Relaxed point defects in CsKTiO3 (C2/c)

Each is one defect in a periodic cell, named by the atoms that it adds and removes. Nearby atoms may have rearranged, and its site needn't be the most stable one. Unless it was free, the lattice is the bulk crystal's, which may come from another functional.

One Ti vacancy (Cs12K12O36Ti11), relaxed in r2SCAN:
71
Lattice="9.5395 6.0611 0.0284 19.0789 0 0.0567 -11.4883 -12.1223 -11.2526" pbc="T T T"
O -6.905 -11.817 -11.236
O 5.801 -11.847 -11.139
O 12.885 -6.397 -11.11
K 10.649 -7.045 -9.963
O -1.441 -9.871 -9.872
Cs 7.483 -8.973 -9.854
K -1.971 -7.19 -9.859
O 8.612 -5.127 -9.935
O -8.374 -9.783 -9.848
Cs 1.385 -9.092 -9.848
Ti 1.197 -5.5 -9.811
O 4.421 -9.828 -9.696
Cs -5.197 -9.304 -9.743
K 4.523 -6.959 -9.742
Ti 13.921 -5.537 -9.715
O -0.305 -5.822 -8.468
O -4.224 -6.413 -8.406
O 2.193 -6.265 -8.404
O 12.358 -5.822 -8.391
O 5.981 -5.771 -7.974
K -2.487 -4.993 -7.094
K 10.123 -5.02 -7.146
Cs 7.009 -3.061 -7.064
Ti 0.629 -6.635 -7.026
Ti 13.329 -6.621 -6.963
Cs 0.702 -3.016 -7.043
O 3.839 -2.33 -6.951
O 10.257 -2.349 -7.017
O 16.818 -2.283 -6.993
Cs 13.296 -2.906 -6.929
K 3.818 -5.031 -6.781
Ti 6.735 -6.672 -6.662
O -4.749 -5.714 -5.662
O 8.751 -0.336 -5.699
O 1.646 -5.776 -5.616
O 7.894 -5.661 -5.594
O 21.413 -0.276 -5.594
O 15.016 -0.601 -5.269
O -0.176 -3.766 -4.314
K 6.498 -1.077 -4.284
O 12.6 -3.769 -4.187
Cs 9.616 -3.097 -4.216
Cs 3.178 -3.013 -4.169
K 19.213 -0.996 -4.223
Ti 9.771 0.577 -4.229
Ti 22.451 0.568 -4.162
O 6.124 -3.839 -4.127
Cs 15.992 -3.236 -4.119
K 12.759 -1.07 -3.974
Ti 16.067 0.52 -3.985
O 8.62 -0.364 -2.965
O 2.221 -0.214 -2.826
O 4.694 0.249 -2.815
O 11.004 0.461 -2.771
O 17.409 0.207 -2.693
O 14.935 -0.235 -2.626
Cs 10.019 3.133 -1.459
Ti 9.795 -0.591 -1.429
Ti 3.539 -0.53 -1.396
K 6.814 0.925 -1.381
K 13.181 1.127 -1.396
O 13.406 3.808 -1.388
O 20.008 3.823 -1.421
K 19.503 1.074 -1.31
Cs 22.856 2.995 -1.321
Cs 16.339 3.097 -1.302
O 7.019 3.731 -1.258
Ti 16.248 -0.598 -1.234
O 17.984 5.377 -0.238
O 10.949 0.639 -0.13
O 11.678 5.756 0.029

Ba in place of one K atom (BaCs12K11O36Ti12, charge -1), loosely relaxed in r2SCAN:
72
Lattice="9.5395 6.0611 0.0284 9.5395 -6.0611 0.0284 -1.9488 6.0611 -11.2243" pbc="T T T"
O 15.273 5.799 -11.163
O 8.833 5.897 -11.182
O -0.084 6.245 -11.197
O 12.736 6.281 -11.179
Cs 7.755 3.045 -9.824
K 4.49 5.028 -9.761
Ti 1.245 6.629 -9.801
Ti 7.583 6.643 -9.788
Ti 14.008 6.613 -9.75
O 7.965 8.401 -9.753
Cs 4.474 8.991 -9.836
Cs 11.005 8.996 -9.82
O 4.849 2.292 -9.731
O 11.151 2.311 -9.707
K 10.865 5.042 -9.741
Ba 7.679 11.036 -9.708
O 9.269 0.472 -8.406
O 2.15 5.615 -8.419
O 8.526 5.651 -8.399
O 6.138 6.546 -8.393
O 12.551 6.504 -8.352
O 14.986 5.574 -8.345
O 0.332 3.752 -7.16
O 6.787 3.79 -7.051
K 10.211 7.114 -7.054
Ti 10.205 -0.562 -7.004
K 13.337 1.029 -7.029
K 6.999 1.125 -7.023
Cs 3.829 3.119 -6.961
Cs 10.197 3.142 -6.958
O 13.195 3.732 -7.026
Ti 7.082 5.545 -6.995
Ti 13.473 5.496 -6.976
Cs 16.433 3.013 -6.804
O 11.402 -0.083 -5.569
O 5.072 0.023 -5.572
O 8.857 0.019 -5.594
O 12.07 6.029 -5.57
O 5.714 6.116 -5.595
O 8.252 6.059 -5.584
Cs 0.607 3.001 -4.273
Ti 3.674 0.547 -4.188
Ti 10.05 0.536 -4.189
O 10.343 2.297 -4.153
Cs 6.905 2.98 -4.219
Cs 13.299 2.954 -4.184
K 6.931 -1.047 -4.087
O 3.938 2.314 -4.138
K 3.766 5.019 -4.104
K 10.111 5.007 -4.097
Ti 6.879 6.615 -4.144
O 16.75 2.305 -4.026
O 4.589 -0.477 -2.809
O 10.983 -0.454 -2.773
O 2.212 0.466 -2.787
O 8.593 0.461 -2.784
O 14.964 0.463 -2.755
O 7.812 5.581 -2.795
K 9.437 -4.953 -1.487
K 6.253 1.042 -1.465
Cs 9.359 3.019 -1.451
O 5.933 3.768 -1.45
O 9.13 -2.262 -1.436
Ti 3.132 -0.554 -1.407
Ti 15.895 -0.563 -1.355
Ti 9.532 -0.532 -1.395
K 12.652 1.041 -1.418
O 12.285 3.769 -1.404
Cs 6.205 -2.985 -1.347
Cs 12.562 -2.979 -1.34
O 4.402 -0.164 0.003
O 8.28 0.232 0.017

Ba in place of one K atom (BaCs12K11O36Ti12, atomic moments summing to 0.9 μB), loosely relaxed in HSE06:
72
Lattice="9.5395 6.0611 0.0284 9.5395 -6.0611 0.0284 -1.9488 6.0611 -11.2243" pbc="T T T"
O 6.364 5.891 -11.144
O 12.777 5.879 -11.146
O 4.333 2.328 -9.804
O 10.605 2.406 -9.805
Cs 7.478 3.014 -9.791
K 4.242 5.087 -9.79
K 10.637 5.077 -9.797
Ti 13.836 6.631 -9.761
Ti 1.049 6.663 -9.835
Ti 7.445 6.665 -9.796
O 7.468 8.448 -9.789
Cs 4.125 8.957 -9.815
Cs 10.775 9.027 -9.794
Ba 7.496 11.066 -9.793
O 2.116 5.718 -8.372
O 8.497 5.835 -8.433
O 14.947 5.822 -8.422
O 12.475 6.332 -8.357
O 6.062 6.372 -8.357
O 9.128 0.173 -8.298
Ti 10.29 -0.603 -7.014
K 13.433 1.005 -6.973
Cs 3.938 3.117 -6.999
Cs 10.307 3.088 -7.016
O 0.65 3.691 -7.04
O 13.525 3.743 -6.994
O 7.08 3.786 -6.988
Ti 7.116 5.542 -6.991
Ti 13.514 5.505 -6.963
K 10.314 7.078 -6.997
K 7.135 1.102 -6.901
Cs 16.63 3.029 -6.862
O 5.048 0.212 -5.654
O 11.367 0.169 -5.589
O 12.13 5.811 -5.578
O 5.747 5.889 -5.554
O 8.209 6.292 -5.613
O 8.903 -0.248 -5.506
K 6.835 -1.035 -4.17
Ti 3.651 0.55 -4.2
Ti 10.001 0.542 -4.205
O 3.713 2.318 -4.207
O 9.993 2.31 -4.236
Cs 0.501 3.01 -4.23
Cs 6.831 3.001 -4.16
Cs 13.196 2.964 -4.188
K 3.655 5.035 -4.186
K 10.027 5.031 -4.199
Ti 6.843 6.604 -4.164
O 16.409 2.299 -4.095
O 4.702 -0.285 -2.887
O 11.07 -0.235 -2.792
O 2.264 0.284 -2.819
O 7.918 5.785 -2.804
O 15.009 0.199 -2.715
O 8.618 0.27 -2.726
K 9.697 -4.962 -1.459
Cs 9.752 3.015 -1.475
Cs 12.838 -2.98 -1.373
Cs 6.475 -2.92 -1.371
O 9.654 -2.282 -1.377
Ti 3.289 -0.587 -1.408
Ti 9.69 -0.523 -1.379
K 6.477 1.016 -1.417
K 12.891 1.01 -1.378
O 12.862 3.699 -1.413
Ti 16.094 -0.564 -1.345
O 6.532 3.744 -1.343
O 1.866 -0.335 -0.07
O 4.4 0.16 -0.117
O 17.215 0.189 0.044
O 10.766 0.27 0.007
